Relaxed point defects in Te2O5 (P21)

Each is one defect in a periodic cell, named by the atoms that it adds and removes. Nearby atoms may have rearranged, and its site needn't be the most stable one. Unless it was free, the lattice is the bulk crystal's, which may come from another functional.

One interstitial Te atom (O40Te17, charge +6), loosely relaxed in r2SCAN:
57
Lattice="0 -9.4597 0 2.7652 -4.7298 -8.0822 10.776 0 -0.9858" pbc="T T T"
Te 12.124 -6.682 -8.869
Te 12.135 -11.631 -8.783
Te 9.481 -13.862 -8.6
Te 6.791 -6.738 -8.368
O 11.097 -10.202 -8.022
O 10.981 -5.429 -8.002
O 8.255 -10.381 -7.843
O 8.284 -5.641 -7.775
O 5.546 -10.137 -7.665
O 5.601 -5.394 -7.742
O 2.908 -5.573 -7.325
O 12.336 -12.51 -7.154
O 3.16 -10.509 -7.16
O 12.237 -7.534 -7.159
O 9.535 -8.259 -7.066
O 9.4 -12.915 -6.933
O 6.871 -7.634 -6.753
O 4.145 -13.035 -6.703
O 6.502 -12.056 -6.599
O 4.15 -8.18 -6.644
Te 4.785 -11.21 -6.144
Te 8.326 -8.601 -5.594
Te 8.451 -4.089 -5.375
Te 2.858 -8.391 -5.214
Te 2.985 -4.187 -5.195
O 5.374 -10.059 -4.812
O 10.028 -9.374 -4.777
O 3.697 -11.881 -4.671
O 8.767 -6.962 -4.743
O 10.115 -4.68 -4.627
O 8.597 -2.403 -4.571
O 3.466 -6.867 -4.384
O 4.828 -4.654 -4.385
Te 10.408 -11.016 -3.992
Te 10.502 -6.378 -3.823
Te 5.279 -6.223 -3.448
Te 5.661 -1.893 -2.995
O 9.359 -1.04 -2.443
O 6.705 -9.954 -2.259
O 9.412 -5.873 -2.307
O 6.665 -5.225 -2.348
O 4.119 -1.223 -2.089
O 1.241 -10.042 -2.038
O 4.002 -5.835 -2.043
O 10.618 -8.008 -1.756
O 1.202 -5.261 -1.832
O 10.535 -3.212 -1.72
O 7.919 -3.066 -1.386
O 7.829 -7.814 -1.32
O 5.193 -8.089 -1.174
O 5.342 -3.19 -1.248
O 2.48 -7.723 -0.958
O 2.587 -3.068 -1.047
Te 6.813 -4.464 -0.634
Te 1.345 -9.201 -0.42
Te 4.072 -6.783 -0.414
Te 1.302 -4.216 -0.325

One interstitial Te atom (O40Te17, charge -2), loosely relaxed in r2SCAN:
57
Lattice="0 -9.4597 0 2.7652 -4.7298 -8.0822 10.776 0 -0.9858" pbc="T T T"
Te 6.829 -6.639 -8.281
Te 6.856 -11.342 -8.168
O 10.985 -10.28 -8.152
Te 4.144 -9.029 -8.201
O 10.908 -5.496 -8.217
O 8.264 -5.381 -7.802
O 8.19 -10.12 -7.625
O 5.553 -5.484 -7.559
O 12.541 -12.315 -7.404
O 2.836 -10.231 -7.438
O 5.494 -10.204 -7.444
O 12.161 -7.674 -7.351
O 9.643 -8.17 -7.277
O 2.761 -5.548 -7.307
O 9.812 -12.872 -7.169
O 7.055 -12.328 -6.597
O 7.041 -7.543 -6.65
O 3.992 -8.202 -6.468
O 4.385 -3.513 -5.766
Te 8.582 -8.493 -5.72
Te 8.783 -3.772 -5.622
Te 2.54 -8.849 -5.281
Te 2.693 -3.961 -5.062
O 9.09 -6.813 -5.034
O 9.057 -11.534 -4.92
O 10.419 -9.217 -4.892
O 10.482 -4.475 -4.796
Te 5.973 -4.686 -4.743
O 4.314 -9.654 -4.422
O 4.179 -5.519 -4.385
O 2.603 -7.462 -4.044
Te 10.751 -10.803 -3.93
Te 10.704 -6.176 -3.887
O 3 -2.606 -3.75
O 6.356 -6.266 -3.474
Te 4.83 -11.087 -3.356
Te 4.614 -7.053 -3.196
O 9.451 -10.452 -2.566
O 9.31 -5.633 -2.624
O 6.423 -9.835 -2.443
O 10.629 -7.639 -2.061
O 1.304 -9.775 -1.868
O 3.843 -0.955 -1.868
O 4.111 -5.744 -1.83
O 1.326 -5.184 -1.767
O 10.758 -3.112 -1.774
O 8.066 -7.898 -1.571
O 8.053 -3.051 -1.603
O 5.251 -2.96 -1.25
O 5.473 -7.68 -1.076
O 2.884 -7.784 -0.958
Te 9.416 -6.678 -0.962
Te 6.741 -4.38 -0.887
Te 9.443 -1.975 -0.876
Te 6.773 -9.08 -0.78
O 2.652 -3.093 -0.789
Te 1.422 -8.951 -0.179

One interstitial Te atom (O40Te17, charge +3, atomic moments summing to 0.9 μB), loosely relaxed in r2SCAN:
57
Lattice="0 -9.4597 0 2.7652 -4.7298 -8.0822 10.776 0 -0.9858" pbc="T T T"
Te 12.151 -6.709 -8.926
Te 6.889 -11.592 -8.454
Te 4.104 -13.837 -8.2
O 10.914 -10.256 -8.245
Te 6.74 -6.724 -8.188
O 10.941 -5.533 -8.089
O 8.219 -10.242 -7.935
O 5.505 -10.245 -7.726
O 8.251 -5.479 -7.718
O 2.829 -10.29 -7.441
O 5.504 -5.468 -7.427
O 12.295 -12.27 -7.255
O 12.335 -7.716 -7.323
O 2.824 -5.575 -7.308
O 9.614 -12.873 -7.166
O 9.6 -8.212 -7.18
O 6.984 -12.206 -6.707
O 4.129 -12.876 -6.537
O 4.242 -8.535 -6.449
O 6.768 -8.022 -6.224
Te 5.839 -9.604 -5.787
Te 8.531 -3.838 -5.642
Te 8.918 -8.919 -5.543
Te 2.877 -3.817 -5.123
Te 2.714 -8.534 -5.029
O 9.072 -11.681 -4.862
O 10.664 -9.467 -4.864
O 10.213 -4.734 -4.932
O 8.965 -7.224 -4.772
O 3.259 -6.927 -4.34
O 3.27 -11.692 -4.176
O 4.656 -9.425 -4.173
O 4.628 -4.512 -4.202
Te 10.613 -6.318 -4.007
Te 10.803 -11.102 -3.825
Te 5.117 -6.152 -3.484
Te 5.061 -1.786 -3.145
O 9.399 -5.878 -2.577
O 9.435 -1.1 -2.558
O 6.603 -5.254 -2.473
O 6.56 -10.121 -2.303
O 3.932 -5.888 -1.998
O 1.252 -5.198 -2.016
O 10.707 -7.939 -1.766
O 10.651 -3.155 -1.763
O 3.88 -1.121 -1.833
O 1.309 -10.033 -1.742
O 8.001 -7.96 -1.538
O 7.992 -3.118 -1.532
O 5.33 -7.974 -1.333
O 5.303 -3.158 -1.325
O 2.609 -7.89 -0.912
Te 9.389 -6.801 -0.881
Te 6.748 -4.396 -0.812
O 2.504 -3.133 -0.843
Te 6.752 -9.16 -0.705
Te 1.224 -4.422 -0.363

One interstitial Te atom (O40Te17, charge +5, atomic moments summing to 0.9 μB), loosely relaxed in r2SCAN:
57
Lattice="0 -9.4597 0 2.7652 -4.7298 -8.0822 10.776 0 -0.9858" pbc="T T T"
Te 12.113 -6.674 -8.87
Te 12.164 -11.57 -8.821
Te 9.486 -13.844 -8.588
Te 6.778 -6.751 -8.345
O 11.066 -10.179 -8.07
O 10.999 -5.406 -7.985
O 8.269 -10.41 -7.857
O 5.59 -10.083 -7.785
O 8.294 -5.643 -7.76
O 5.618 -5.37 -7.732
O 2.983 -10.408 -7.372
O 2.907 -5.6 -7.33
O 12.386 -12.405 -7.156
O 12.223 -7.532 -7.16
O 9.535 -8.27 -7.062
O 9.4 -12.89 -6.932
O 4.151 -13.043 -6.675
O 6.856 -7.612 -6.706
O 6.562 -12.026 -6.613
O 4.155 -8.305 -6.612
Te 4.863 -11.134 -6.049
Te 8.331 -8.624 -5.606
Te 8.435 -4.078 -5.395
Te 2.812 -8.436 -5.227
Te 2.988 -4.136 -5.191
O 10.05 -9.401 -4.794
O 8.754 -6.995 -4.754
O 10.108 -4.713 -4.716
O 3.759 -11.904 -4.565
O 5.574 -10.137 -4.582
O 8.613 -2.418 -4.548
O 3.455 -6.951 -4.365
O 4.83 -4.714 -4.427
Te 10.432 -11.018 -3.965
Te 10.497 -6.386 -3.869
Te 5.28 -6.255 -3.464
Te 5.72 -1.909 -2.956
O 9.355 -5.9 -2.407
O 6.641 -5.205 -2.369
O 9.345 -1.034 -2.447
O 6.741 -9.946 -2.222
O 4.004 -5.857 -2.076
O 4.16 -1.24 -2.054
O 1.233 -10.025 -2.006
O 1.178 -5.199 -1.938
O 10.609 -8.013 -1.759
O 10.514 -3.203 -1.717
O 7.877 -3.035 -1.372
O 7.844 -7.796 -1.297
O 5.19 -8.085 -1.17
O 5.273 -3.266 -1.175
O 2.471 -7.727 -0.958
O 2.509 -3.01 -1.005
Te 6.776 -4.465 -0.64
Te 1.336 -9.185 -0.378
Te 4.053 -6.771 -0.427
Te 1.261 -4.265 -0.355

One interstitial Te atom (O40Te17, charge -1, atomic moments summing to 0.7 μB), loosely relaxed in r2SCAN:
57
Lattice="0 -9.4597 0 2.7652 -4.7298 -8.0822 10.776 0 -0.9858" pbc="T T T"
Te 6.837 -6.649 -8.257
Te 6.852 -11.355 -8.182
Te 4.146 -9.032 -8.199
O 10.903 -5.491 -8.223
O 10.988 -10.284 -8.139
O 8.267 -5.376 -7.808
O 8.176 -10.13 -7.63
O 5.487 -10.223 -7.458
O 5.565 -5.487 -7.505
O 12.527 -12.295 -7.403
O 2.827 -10.222 -7.434
O 9.647 -8.184 -7.254
O 12.181 -7.641 -7.315
O 2.756 -5.512 -7.303
O 9.817 -12.864 -7.185
O 7.046 -12.356 -6.617
O 7.052 -7.512 -6.607
O 4.006 -8.21 -6.457
O 4.361 -3.514 -5.753
Te 8.594 -8.512 -5.693
Te 8.81 -3.798 -5.637
Te 2.55 -8.846 -5.284
Te 2.627 -3.917 -5.061
O 9.1 -6.832 -5.008
O 9.051 -11.572 -4.9
O 10.423 -9.237 -4.883
Te 5.885 -4.717 -4.871
O 10.497 -4.487 -4.815
O 4.345 -9.644 -4.4
O 4.163 -5.533 -4.436
O 2.648 -7.476 -4.009
Te 10.748 -10.823 -3.917
Te 10.715 -6.184 -3.888
O 2.97 -2.568 -3.769
O 6.354 -6.146 -3.562
Te 4.831 -11.065 -3.326
Te 4.606 -7.066 -3.214
O 9.447 -10.458 -2.559
O 9.321 -5.632 -2.629
O 6.417 -9.849 -2.456
O 10.633 -7.65 -2.048
O 4.114 -5.757 -1.869
O 1.308 -9.792 -1.848
O 1.326 -5.177 -1.77
O 10.77 -3.098 -1.756
O 3.84 -0.956 -1.844
O 8.06 -7.892 -1.589
O 8.064 -3.063 -1.577
O 5.256 -2.967 -1.23
O 5.483 -7.675 -1.104
O 2.897 -7.8 -0.992
Te 9.41 -6.669 -0.972
Te 6.75 -4.386 -0.86
Te 9.446 -1.968 -0.864
Te 6.774 -9.08 -0.791
O 2.662 -3.093 -0.773
Te 1.41 -8.937 -0.186

One interstitial O atom (O41Te16, charge +2), loosely relaxed in r2SCAN:
57
Lattice="0 -9.4597 0 2.7652 -4.7298 -8.0822 10.776 0 -0.9858" pbc="T T T"
Te 12.207 -11.527 -8.939
Te 12.221 -6.868 -8.823
Te 6.84 -11.56 -8.342
Te 6.822 -6.797 -8.341
O 10.921 -10.352 -8.174
O 10.943 -5.644 -8.068
O 8.239 -10.289 -7.842
O 8.255 -5.554 -7.834
O 5.555 -10.335 -7.606
O 5.546 -5.59 -7.565
O 12.289 -12.441 -7.307
O 2.86 -10.272 -7.317
O 12.39 -7.852 -7.152
O 2.828 -5.551 -7.189
O 9.642 -12.98 -7.078
O 9.649 -8.297 -7.086
O 6.99 -12.405 -6.697
O 6.998 -7.678 -6.721
O 4.173 -12.989 -6.555
O 4.318 -8.238 -6.638
Te 8.454 -8.647 -5.621
Te 8.458 -3.917 -5.606
Te 2.803 -4.087 -5.351
Te 3.164 -8.74 -5.245
O 8.816 -11.732 -4.774
O 8.843 -6.983 -4.848
O 10.221 -4.637 -4.79
O 10.174 -9.353 -4.69
O 2.237 -10.561 -4.47
O 4.79 -9.487 -4.37
O 3.147 -11.602 -4.343
O 3.269 -7.25 -4.165
O 4.476 -4.62 -4.219
Te 10.577 -6.295 -3.989
Te 10.546 -11.009 -3.893
Te 5.101 -6.193 -3.398
Te 5.25 -11.005 -3.299
O 9.377 -5.892 -2.526
O 6.632 -10.019 -2.38
O 6.562 -5.242 -2.401
O 9.382 -1.176 -2.397
O 3.965 -1.133 -1.966
O 3.929 -5.905 -1.942
O 1.241 -5.308 -1.883
O 1.227 -10.09 -1.774
O 10.754 -7.935 -1.735
O 10.773 -3.196 -1.694
O 8.05 -7.995 -1.494
O 8.056 -3.248 -1.44
O 5.376 -7.928 -1.253
O 5.378 -3.145 -1.258
O 2.683 -3.217 -0.98
O 2.67 -7.965 -0.93
Te 6.783 -9.162 -0.669
Te 6.751 -4.447 -0.699
Te 1.429 -4.465 -0.252
Te 1.406 -9.16 -0.189

One interstitial O atom (O41Te16, charge +4), loosely relaxed in r2SCAN:
57
Lattice="0 -9.4597 0 2.7652 -4.7298 -8.0822 10.776 0 -0.9858" pbc="T T T"
Te 12.227 -6.796 -8.938
Te 12.236 -11.504 -8.814
Te 6.821 -11.425 -8.412
O 10.917 -10.303 -8.153
O 10.934 -5.62 -8.157
O 8.217 -10.187 -7.863
O 8.262 -5.595 -7.76
O 5.552 -10.242 -7.635
O 5.561 -5.576 -7.624
O 2.857 -10.199 -7.377
O 2.849 -5.514 -7.384
O 9.631 -8.198 -7.267
O 12.373 -7.658 -7.287
O 12.439 -12.303 -7.15
O 9.624 -3.756 -6.935
O 6.956 -7.679 -6.824
O 4.266 -12.945 -6.562
O 6.909 -12.322 -6.603
O 4.258 -8.168 -6.623
Te 8.445 -8.598 -5.839
Te 8.594 -4.896 -5.734
O 7.299 -11.436 -5.488
Te 3.003 -8.624 -5.239
O 8.942 -6.829 -5.19
Te 3.126 -3.94 -5.099
O 10.182 -9.255 -4.806
O 10.203 -4.752 -4.684
O 4.904 -9.371 -4.381
O 4.825 -4.758 -4.391
O 3.372 -7.047 -4.293
O 6.762 -2.479 -4.313
O 3.643 -2.332 -4.181
Te 10.718 -10.785 -3.879
Te 10.79 -6.351 -3.738
Te 5.138 -6.369 -3.498
Te 5.166 -10.875 -3.369
O 9.359 -1.126 -2.563
O 9.389 -5.981 -2.502
O 6.621 -5.335 -2.442
O 6.62 -10.029 -2.345
O 3.98 -5.884 -2.035
O 1.313 -9.912 -1.901
O 1.313 -5.265 -1.864
O 3.979 -0.97 -1.946
O 10.801 -3.119 -1.823
O 10.811 -7.87 -1.723
O 8.101 -3.223 -1.582
O 8.083 -7.957 -1.42
O 5.375 -3.06 -1.438
O 5.375 -7.907 -1.118
O 2.653 -3.191 -1.069
O 2.713 -7.936 -0.895
Te 6.813 -4.423 -0.852
Te 6.824 -9.125 -0.67
Te 4.014 -2.071 -0.374
Te 1.391 -4.357 -0.206
Te 1.41 -9.122 -0.148

One interstitial O atom (O41Te16, charge -2), loosely relaxed in r2SCAN:
57
Lattice="0 -9.4597 0 2.7652 -4.7298 -8.0822 10.776 0 -0.9858" pbc="T T T"
Te 12.192 -11.534 -8.905
Te 12.194 -6.796 -8.905
Te 6.826 -11.563 -8.389
Te 6.825 -6.794 -8.43
O 10.954 -10.277 -8.184
O 10.97 -5.546 -8.117
O 8.246 -10.328 -7.894
O 8.282 -5.568 -7.762
O 5.545 -10.345 -7.671
O 5.533 -5.6 -7.568
O 2.84 -10.341 -7.379
O 2.854 -5.597 -7.359
O 12.308 -12.403 -7.267
O 12.33 -7.666 -7.278
O 9.642 -8.234 -7.185
O 9.623 -12.958 -7.047
O 6.956 -7.661 -6.764
O 6.983 -12.433 -6.743
O 4.209 -12.981 -6.625
O 4.225 -8.376 -6.561
Te 8.319 -8.814 -5.728
Te 8.406 -4.001 -5.642
Te 2.987 -8.555 -5.089
Te 3.033 -3.718 -5.116
O 6.631 -9.858 -4.882
O 10.279 -9.546 -4.862
O 10.148 -4.878 -4.923
O 8.748 -7.223 -4.714
O 8.86 -2.471 -4.684
O 3.439 -11.481 -4.548
O 3.358 -6.803 -4.479
O 4.766 -4.507 -4.225
Te 10.478 -6.455 -3.969
Te 10.621 -11.092 -3.925
O 4.462 -9.026 -3.851
Te 5.436 -10.67 -3.646
Te 5.112 -6.201 -3.51
O 9.327 -5.928 -2.53
O 9.4 -1.154 -2.508
O 6.603 -5.314 -2.378
O 6.702 -10.003 -2.275
O 3.937 -5.951 -2.023
O 1.254 -10.05 -1.853
O 1.165 -5.332 -1.883
O 4.007 -1.127 -1.925
O 10.706 -7.97 -1.755
O 10.714 -3.228 -1.734
O 8.029 -3.181 -1.545
O 7.998 -7.922 -1.437
O 5.316 -3.245 -1.27
O 5.347 -7.955 -1.229
O 2.635 -7.966 -0.957
O 2.601 -3.231 -0.955
Te 6.763 -4.4 -0.748
Te 6.762 -9.153 -0.638
Te 1.379 -9.208 -0.199
Te 1.355 -4.48 -0.233

One interstitial O atom (O41Te16, charge -4), loosely relaxed in r2SCAN:
57
Lattice="0 -9.4597 0 2.7652 -4.7298 -8.0822 10.776 0 -0.9858" pbc="T T T"
Te 12.176 -6.81 -8.899
Te 12.184 -11.588 -8.824
Te 6.763 -6.754 -8.351
O 10.95 -5.541 -8.128
O 11.077 -10.359 -7.983
O 8.221 -5.611 -7.788
O 8.073 -10.416 -7.707
O 5.519 -10.311 -7.668
O 5.478 -5.554 -7.536
O 2.838 -5.597 -7.38
O 2.897 -10.388 -7.327
O 12.315 -12.536 -7.22
O 12.339 -7.672 -7.247
O 9.478 -12.966 -7.102
O 9.573 -8.273 -7.051
O 6.795 -12.632 -6.997
O 6.894 -7.624 -6.676
O 4.116 -12.969 -6.59
O 4.177 -8.311 -6.54
Te 8.406 -8.543 -5.612
Te 8.015 -3.391 -5.488
O 9.141 -11.331 -5.257
Te 2.925 -4.102 -5.155
Te 2.948 -8.802 -5.132
O 8.721 -6.863 -4.817
O 6.757 -11.637 -4.627
O 10.246 -9.123 -4.636
O 4.689 -4.926 -4.573
O 10.07 -4.398 -4.547
O 4.701 -9.63 -4.352
O 3.214 -7.27 -4.162
O 3.238 -2.565 -4.186
Te 10.621 -10.857 -4.023
Te 10.459 -6.08 -3.962
Te 5.25 -6.401 -3.545
Te 5.198 -11.172 -3.359
O 6.607 -5.314 -2.871
O 9.379 -1.199 -2.572
O 9.339 -5.894 -2.407
O 6.585 -10.02 -2.309
O 4.024 -5.85 -2.089
O 3.875 -1.054 -1.878
O 1.247 -10.015 -1.816
O 1.225 -5.302 -1.827
O 10.664 -7.989 -1.731
O 10.695 -3.251 -1.712
O 8.018 -3.141 -1.48
O 7.971 -7.931 -1.45
O 5.288 -7.928 -1.339
O 5.186 -3.201 -1.164
O 2.542 -7.878 -1.03
O 2.547 -3.168 -0.881
Te 6.735 -4.512 -0.757
Te 6.685 -9.156 -0.633
Te 4.01 -6.777 -0.411
Te 1.36 -9.139 -0.189
Te 1.336 -4.446 -0.177

One interstitial O atom (O41Te16, charge +3, atomic moments summing to 0.9 μB), loosely relaxed in r2SCAN:
57
Lattice="0 -9.4597 0 2.7652 -4.7298 -8.0822 10.776 0 -0.9858" pbc="T T T"
Te 12.194 -6.786 -8.889
Te 12.199 -11.494 -8.849
Te 6.778 -6.818 -8.418
O 10.939 -10.244 -8.168
O 10.973 -5.526 -8.13
O 8.232 -10.267 -7.874
O 8.313 -5.663 -7.788
O 5.578 -10.219 -7.648
O 5.612 -5.498 -7.618
O 2.864 -10.27 -7.362
O 2.887 -5.568 -7.372
O 12.338 -7.651 -7.257
O 12.333 -12.351 -7.213
O 9.615 -8.245 -7.194
O 9.524 -3.719 -6.969
O 6.943 -7.621 -6.733
O 4.21 -12.917 -6.566
O 6.892 -12.291 -6.584
O 4.221 -8.213 -6.584
Te 8.424 -8.618 -5.772
Te 8.578 -4.939 -5.769
O 7.67 -11.448 -5.713
Te 3 -8.604 -5.142
O 8.969 -6.918 -5.078
Te 3.009 -3.862 -5.105
O 10.146 -9.364 -4.794
O 10.224 -4.807 -4.771
O 8.193 -2.692 -4.734
O 3.369 -11.69 -4.256
O 3.362 -6.946 -4.333
O 4.777 -4.6 -4.33
O 4.73 -9.3 -4.243
Te 10.71 -10.851 -3.824
Te 10.789 -6.375 -3.754
Te 5.128 -6.253 -3.546
Te 5.121 -10.948 -3.444
O 9.397 -5.949 -2.527
O 9.364 -1.118 -2.509
O 6.612 -5.307 -2.426
O 6.591 -9.979 -2.329
O 3.956 -5.849 -2.067
O 1.305 -9.924 -1.882
O 1.285 -5.246 -1.859
O 3.979 -1.083 -1.945
O 10.721 -3.172 -1.786
O 10.748 -7.912 -1.74
O 8.009 -3.146 -1.533
O 8.005 -7.865 -1.444
O 5.284 -3.209 -1.292
O 5.29 -7.946 -1.141
O 2.57 -3.143 -0.986
O 2.633 -7.874 -0.898
Te 6.771 -4.41 -0.813
Te 6.802 -9.116 -0.708
Te 4.04 -6.691 -0.39
Te 1.347 -4.372 -0.177
Te 1.386 -9.124 -0.133

One interstitial O atom (O41Te16, charge +1, atomic moments summing to 0.9 μB), loosely relaxed in r2SCAN:
57
Lattice="0 -9.4597 0 2.7652 -4.7298 -8.0822 10.776 0 -0.9858" pbc="T T T"
Te 12.226 -11.54 -8.903
Te 12.18 -6.817 -8.86
Te 6.833 -11.521 -8.366
Te 6.823 -6.8 -8.352
O 10.955 -10.327 -8.137
O 10.939 -5.564 -8.096
O 8.253 -10.294 -7.827
O 8.262 -5.55 -7.831
O 5.559 -10.303 -7.615
O 5.564 -5.555 -7.615
O 12.345 -12.524 -7.306
O 2.859 -10.316 -7.329
O 2.856 -5.54 -7.311
O 12.347 -7.627 -7.193
O 9.622 -12.95 -7.05
O 9.646 -8.28 -7.089
O 6.965 -12.397 -6.73
O 6.99 -7.649 -6.709
O 4.193 -13.022 -6.587
O 4.236 -8.251 -6.594
Te 8.45 -8.641 -5.63
Te 8.406 -3.91 -5.615
Te 2.871 -4.277 -5.393
Te 3.03 -8.628 -5.156
O 8.751 -11.732 -4.761
O 8.847 -6.996 -4.826
O 10.165 -4.619 -4.761
O 10.175 -9.393 -4.747
O 4.777 -9.448 -4.284
O 3.416 -7.003 -4.313
O 4.625 -4.633 -4.288
O 2.244 -11.096 -4.223
O 3.212 -2.54 -4.201
Te 10.518 -11.031 -3.902
Te 10.567 -6.262 -3.946
Te 5.145 -6.23 -3.444
Te 5.312 -10.944 -3.314
O 9.362 -5.893 -2.499
O 6.597 -5.248 -2.38
O 9.35 -1.135 -2.435
O 6.673 -9.996 -2.342
O 3.969 -5.887 -1.976
O 3.993 -1.152 -1.972
O 1.228 -5.277 -1.854
O 1.232 -10.071 -1.834
O 10.744 -7.935 -1.779
O 10.723 -3.19 -1.706
O 8.026 -7.94 -1.471
O 8.018 -3.207 -1.454
O 5.359 -7.929 -1.244
O 5.36 -3.174 -1.234
O 2.66 -7.919 -0.979
O 2.646 -3.197 -0.944
Te 6.765 -4.447 -0.701
Te 6.775 -9.125 -0.648
Te 1.411 -9.142 -0.244
Te 1.384 -4.437 -0.204

One interstitial O atom (O41Te16, charge +5, atomic moments summing to 0.9 μB), loosely relaxed in r2SCAN:
57
Lattice="0 -9.4597 0 2.7652 -4.7298 -8.0822 10.776 0 -0.9858" pbc="T T T"
Te 12.228 -6.795 -8.932
Te 12.241 -11.505 -8.841
Te 6.815 -11.429 -8.411
Te 6.777 -6.805 -8.437
O 10.913 -10.324 -8.171
O 10.936 -5.625 -8.143
O 8.216 -10.19 -7.88
O 8.262 -5.592 -7.754
O 5.548 -10.255 -7.63
O 5.555 -5.582 -7.609
O 2.846 -10.197 -7.37
O 2.843 -5.489 -7.364
O 9.636 -8.207 -7.274
O 12.384 -7.648 -7.267
O 12.442 -12.282 -7.124
O 9.617 -3.744 -6.934
O 6.964 -7.69 -6.815
O 4.293 -12.913 -6.593
O 6.904 -12.321 -6.584
O 4.269 -8.181 -6.62
Te 8.462 -8.605 -5.83
Te 8.606 -4.903 -5.725
O 7.238 -11.414 -5.486
Te 3.007 -8.638 -5.257
O 8.961 -6.837 -5.188
Te 3.131 -3.871 -5.168
O 10.191 -9.262 -4.807
O 10.226 -4.759 -4.699
O 4.777 -4.802 -4.411
O 4.89 -9.365 -4.339
O 3.375 -7.06 -4.289
O 6.737 -2.487 -4.307
O 3.647 -11.778 -4.189
Te 10.71 -10.798 -3.876
Te 10.802 -6.36 -3.755
Te 5.111 -6.392 -3.471
Te 5.171 -10.875 -3.323
O 9.36 -1.125 -2.551
O 9.394 -5.986 -2.52
O 6.591 -5.278 -2.5
O 6.629 -10.019 -2.343
O 3.964 -5.877 -2.033
O 1.314 -9.927 -1.907
O 1.314 -5.272 -1.862
O 3.969 -0.968 -1.926
O 10.808 -3.111 -1.81
O 10.818 -7.87 -1.72
O 8.106 -3.233 -1.583
O 5.382 -3.045 -1.45
O 8.094 -7.966 -1.413
O 5.385 -7.892 -1.129
O 2.662 -3.198 -1.066
O 2.726 -7.948 -0.909
Te 6.813 -4.423 -0.856
Te 6.826 -9.127 -0.659
Te 1.42 -9.134 -0.167
Te 1.397 -4.361 -0.213

One interstitial O atom (O41Te16, charge -1, atomic moments summing to 0.9 μB), loosely relaxed in r2SCAN:
57
Lattice="0 -9.4597 0 2.7652 -4.7298 -8.0822 10.776 0 -0.9858" pbc="T T T"
Te 12.194 -11.517 -8.865
Te 12.189 -6.787 -8.888
Te 9.529 -13.87 -8.7
Te 6.814 -11.557 -8.375
O 10.943 -10.286 -8.113
O 10.951 -5.557 -8.09
O 8.223 -10.298 -7.835
O 8.245 -5.571 -7.807
O 5.52 -10.341 -7.669
O 5.527 -5.616 -7.7
O 2.833 -10.293 -7.375
O 2.848 -5.58 -7.383
O 12.348 -7.657 -7.257
O 12.362 -12.376 -7.226
O 9.626 -8.222 -7.136
O 9.597 -12.979 -7.009
O 6.93 -7.66 -6.795
O 4.251 -13.019 -6.663
O 6.963 -12.43 -6.732
O 4.237 -8.317 -6.612
Te 8.28 -8.766 -5.713
Te 8.354 -4.067 -5.64
Te 3.03 -8.528 -5.126
Te 3.121 -3.724 -5.125
O 6.95 -9.813 -4.855
O 10.016 -9.604 -4.905
O 10.101 -4.915 -4.915
O 3.594 -11.482 -4.584
O 8.663 -7.243 -4.644
O 8.76 -2.586 -4.582
O 3.407 -6.802 -4.471
O 4.838 -4.504 -4.218
O 4.625 -9.032 -3.976
Te 10.48 -11.128 -3.936
Te 10.463 -6.452 -3.92
Te 5.417 -10.694 -3.587
Te 5.154 -6.199 -3.474
O 9.305 -5.914 -2.492
O 9.333 -1.147 -2.492
O 6.688 -9.996 -2.256
O 6.624 -5.333 -2.326
O 3.955 -5.926 -2.005
O 4.046 -1.179 -2.043
O 1.169 -10 -1.94
O 1.146 -5.335 -1.903
O 10.701 -7.932 -1.75
O 10.716 -3.194 -1.764
O 8.036 -3.198 -1.49
O 8.012 -7.922 -1.392
O 5.345 -3.241 -1.283
O 5.356 -7.935 -1.213
O 2.64 -7.964 -0.996
O 2.621 -3.249 -1.028
Te 6.768 -4.416 -0.704
Te 4.064 -2.084 -0.398
Te 1.357 -9.199 -0.266
Te 1.351 -4.462 -0.259

Te in place of one O atom (O39Te17, charge +2), loosely relaxed in r2SCAN:
56
Lattice="0 -9.4597 0 2.7652 -4.7298 -8.0822 10.776 0 -0.9858" pbc="T T T"
Te 9.565 -13.774 -8.65
O 11.017 -10.058 -8.343
Te 6.85 -11.556 -8.246
O 11.118 -5.324 -8.157
O 8.38 -10.534 -7.821
O 5.759 -9.985 -7.774
Te 6.943 -6.714 -7.761
O 8.481 -5.495 -7.539
O 5.675 -5.313 -7.507
O 2.952 -10.391 -7.378
O 2.931 -5.692 -7.397
O 12.235 -7.598 -7.262
O 12.228 -12.221 -7.231
O 9.353 -8.189 -7.109
O 9.649 -12.809 -7.004
O 4.135 -8.217 -6.618
O 3.982 -13.042 -6.485
O 6.919 -12.331 -6.541
O 6.91 -7.284 -6.008
Te 8.499 -3.928 -5.566
Te 8.56 -8.753 -5.518
Te 2.48 -4.245 -5.492
Te 2.847 -8.585 -5.226
O 10.361 -9.509 -4.961
O 10.309 -4.82 -4.976
O 8.914 -2.359 -4.628
O 8.99 -7.219 -4.527
O 4.722 -9.349 -4.253
O 3.229 -7.031 -4.315
O 4.44 -4.741 -4.149
Te 10.686 -6.371 -3.994
Te 10.679 -11.043 -3.907
O 2.547 -3.018 -3.947
Te 5.766 -10.735 -3.695
Te 5.208 -6.427 -3.54
O 6.661 -5.483 -2.67
O 9.563 -5.785 -2.548
Te 3.514 -3.736 -2.456
O 4.49 -1.994 -2.488
O 9.485 -1.028 -2.52
O 6.726 -9.881 -2.307
O 4.085 -6.152 -1.991
O 1.418 -5.093 -1.973
O 1.36 -9.906 -1.867
O 10.536 -3.321 -1.762
O 10.613 -8.003 -1.718
O 7.838 -2.914 -1.501
O 7.891 -7.739 -1.448
O 5.17 -8.199 -1.094
Te 9.418 -6.715 -0.886
Te 6.639 -4.45 -0.902
O 2.318 -2.904 -0.927
Te 9.376 -2.049 -0.882
O 2.475 -7.698 -0.75
Te 1.368 -9.126 -0.177
Te 1.306 -4.387 -0.223
